Relaxed structures: Fm-3m NaF(100) on P-4m2 HgCdTe2(112) [zincblende (110)]

6 cells of NaF(100) on 1 of HgCdTe2(112), with [011] along [1-10]; the film is strained by +1.4% and −4.1% in the plane and +0.7% along its normal. The learned potential PET-MAD placed the film on the substrate, for up to three pairs of terminations. DFT then relaxed up to 6 Å on each side of the interface, with the rest of the substrate held and the rest of the film rigid, and the same atoms of each slab alone.

The interface (10 Cd, 48 F, 10 Hg, 48 Na and 20 Te atoms), relaxed in r2SCAN+rVV10:
136
Lattice="6.518 0 0 0 9.2441 0 0 0 53.76" pbc="T T F"
Te 4.724 2.278 6.815
Te 4.772 6.883 6.77
Cd 6.079 4.57 7.615
Hg 6.069 9.223 7.588
Hg 3.407 6.884 9.21
Cd 3.315 2.249 9.254
Te 1.703 4.575 9.367
Te 1.679 9.176 9.365
Te 4.888 2.227 11.631
Hg 0 4.543 11.636
Te 4.888 6.859 11.641
Cd 0 9.165 11.636
Hg 3.259 2.245 13.947
Cd 3.259 6.867 13.947
Te 1.629 9.173 13.943
Te 1.629 4.561 13.952
Te 4.888 2.263 16.263
Cd 0 4.569 16.258
Te 4.888 6.875 16.253
Hg 0 9.191 16.258
Cd 3.259 2.272 18.569
Te 1.629 4.578 18.564
Hg 3.259 6.894 18.569
Te 1.629 9.21 18.574
Te 4.888 2.28 20.875
Hg 0 4.596 20.88
Te 4.888 6.912 20.885
Cd 0 9.218 20.88
Hg 3.259 2.298 23.191
Te 1.629 4.614 23.196
Cd 3.259 6.92 23.191
Te 1.629 9.226 23.186
Te 5.032 6.952 25.378
Hg 0.069 0.167 25.535
Cd 6.51 4.522 25.498
Te 4.787 2.308 25.607
Hg 2.894 6.875 27.082
Cd 2.947 2.284 27.812
Te 1.462 4.648 27.864
Te 1.503 9.138 27.896
F 3.48 2.327 30.129
Na 5.115 0.772 30.786
Na 5.116 3.902 30.775
Na 1.8 0.771 30.893
F 0.2 2.337 30.901
Na 1.802 3.906 30.882
F 3.465 5.402 30.92
Na 1.809 6.958 30.864
Na 5.082 6.96 30.931
F 3.461 8.518 30.924
F 0.174 5.434 31
F 0.174 8.487 31.009
F 1.848 0.827 33.179
F 5.054 0.823 33.159
Na 0.183 2.337 33.172
F 1.848 3.847 33.174
F 5.054 3.851 33.155
Na 0.188 5.415 33.214
Na 3.453 5.427 33.19
F 1.825 6.958 33.219
F 5.075 6.959 33.243
Na 0.189 8.502 33.22
Na 3.453 8.49 33.194
Na 3.459 2.337 33.291
Na 1.819 0.795 35.505
Na 5.082 0.793 35.501
F 0.19 2.337 35.482
F 3.452 2.337 35.521
Na 1.819 3.879 35.504
Na 5.082 3.882 35.499
F 0.192 5.412 35.503
F 3.45 5.41 35.501
Na 1.824 6.959 35.502
Na 5.077 6.959 35.511
F 0.192 8.506 35.505
F 3.45 8.508 35.502
F 1.821 0.797 37.804
F 5.08 0.797 37.804
Na 0.192 2.337 37.804
Na 3.451 2.337 37.804
F 1.821 3.878 37.804
F 5.08 3.878 37.804
Na 0.192 5.419 37.804
Na 3.451 5.419 37.804
F 1.821 6.96 37.804
F 5.08 6.96 37.804
Na 0.192 8.5 37.804
Na 3.451 8.5 37.804
Na 1.821 0.797 40.092
Na 5.08 0.797 40.092
F 0.192 2.337 40.092
F 3.451 2.337 40.092
Na 1.821 3.878 40.092
Na 5.08 3.878 40.092
F 0.192 5.419 40.092
F 3.451 5.419 40.092
Na 1.821 6.96 40.092
Na 5.08 6.96 40.092
F 0.192 8.5 40.092
F 3.451 8.5 40.092
F 1.821 0.797 42.38
F 5.08 0.797 42.38
Na 0.192 2.337 42.38
Na 3.451 2.337 42.38
F 1.821 3.878 42.38
F 5.08 3.878 42.38
Na 0.192 5.419 42.38
Na 3.451 5.419 42.38
F 1.821 6.96 42.38
F 5.08 6.96 42.38
Na 0.192 8.5 42.38
Na 3.451 8.5 42.38
Na 1.827 0.8 44.683
Na 5.085 0.8 44.683
F 0.199 2.342 44.676
F 3.458 2.342 44.676
Na 1.827 3.882 44.683
Na 5.085 3.882 44.683
F 0.199 5.423 44.676
F 3.458 5.423 44.676
Na 1.827 6.963 44.683
Na 5.085 6.963 44.683
F 0.199 8.504 44.676
F 3.458 8.504 44.676
F 1.823 0.795 47.004
F 5.082 0.795 47.004
Na 0.193 2.335 46.966
Na 3.451 2.335 46.966
F 1.823 3.876 47.004
F 5.082 3.876 47.004
Na 0.193 5.416 46.966
Na 3.451 5.416 46.966
F 1.823 6.958 47.004
F 5.082 6.958 47.004
Na 0.193 8.498 46.966
Na 3.451 8.498 46.966

The strained slab of Fm-3m NaF(100) alone (48 F and 48 Na atoms), relaxed in r2SCAN+rVV10:
96
Lattice="6.518 0 0 0 9.2441 0 0 0 30.24" pbc="T T F"
Na 1.821 0.797 7.092
Na 5.078 0.797 7.09
F 0.192 2.337 7.073
F 3.45 2.337 7.078
Na 1.822 3.876 7.092
Na 5.078 3.876 7.091
F 0.191 5.418 7.076
F 3.45 5.418 7.074
Na 1.82 6.959 7.088
Na 5.08 6.959 7.093
F 0.191 8.5 7.075
F 3.45 8.5 7.074
F 1.82 0.797 9.386
F 5.08 0.797 9.385
Na 0.19 2.338 9.377
Na 3.45 2.338 9.386
F 1.82 3.878 9.385
F 5.079 3.879 9.385
Na 0.19 5.419 9.382
Na 3.449 5.419 9.379
F 1.82 6.96 9.384
F 5.079 6.96 9.385
Na 0.19 8.501 9.382
Na 3.449 8.501 9.379
Na 1.819 0.798 11.684
Na 5.079 0.798 11.684
F 0.191 2.339 11.684
F 3.45 2.339 11.684
Na 1.819 3.88 11.684
Na 5.079 3.88 11.684
F 0.191 5.421 11.684
F 3.449 5.421 11.683
Na 1.82 6.962 11.684
Na 5.078 6.961 11.685
F 0.191 8.502 11.684
F 3.45 8.502 11.683
F 1.82 0.8 13.984
F 5.079 0.8 13.984
Na 0.191 2.34 13.984
Na 3.45 2.34 13.984
F 1.82 3.881 13.984
F 5.079 3.881 13.984
Na 0.191 5.422 13.984
Na 3.45 5.422 13.984
F 1.82 6.963 13.984
F 5.079 6.963 13.984
Na 0.191 8.503 13.984
Na 3.45 8.503 13.984
Na 1.82 0.8 16.271
Na 5.079 0.8 16.271
F 0.191 2.34 16.271
F 3.45 2.34 16.271
Na 1.82 3.881 16.271
Na 5.079 3.881 16.271
F 0.191 5.422 16.271
F 3.45 5.422 16.271
Na 1.82 6.963 16.271
Na 5.079 6.963 16.271
F 0.191 8.503 16.271
F 3.45 8.503 16.271
F 1.82 0.8 18.559
F 5.079 0.8 18.559
Na 0.191 2.34 18.559
Na 3.45 2.34 18.559
F 1.82 3.881 18.559
F 5.079 3.881 18.559
Na 0.191 5.422 18.559
Na 3.45 5.422 18.559
F 1.82 6.963 18.559
F 5.079 6.963 18.559
Na 0.191 8.503 18.559
Na 3.45 8.503 18.559
Na 1.826 0.803 20.863
Na 5.085 0.803 20.863
F 0.198 2.345 20.856
F 3.457 2.345 20.856
Na 1.826 3.885 20.863
Na 5.085 3.885 20.863
F 0.198 5.426 20.856
F 3.457 5.426 20.856
Na 1.826 6.966 20.863
Na 5.085 6.966 20.863
F 0.198 8.507 20.856
F 3.457 8.507 20.856
Na 0.192 2.338 23.145
Na 3.451 2.338 23.145
Na 0.192 5.419 23.145
Na 3.451 5.419 23.145
Na 0.192 8.501 23.145
Na 3.451 8.501 23.145
F 1.823 0.798 23.184
F 5.082 0.798 23.184
F 1.823 3.879 23.184
F 5.082 3.879 23.184
F 1.823 6.961 23.184
F 5.082 6.961 23.184
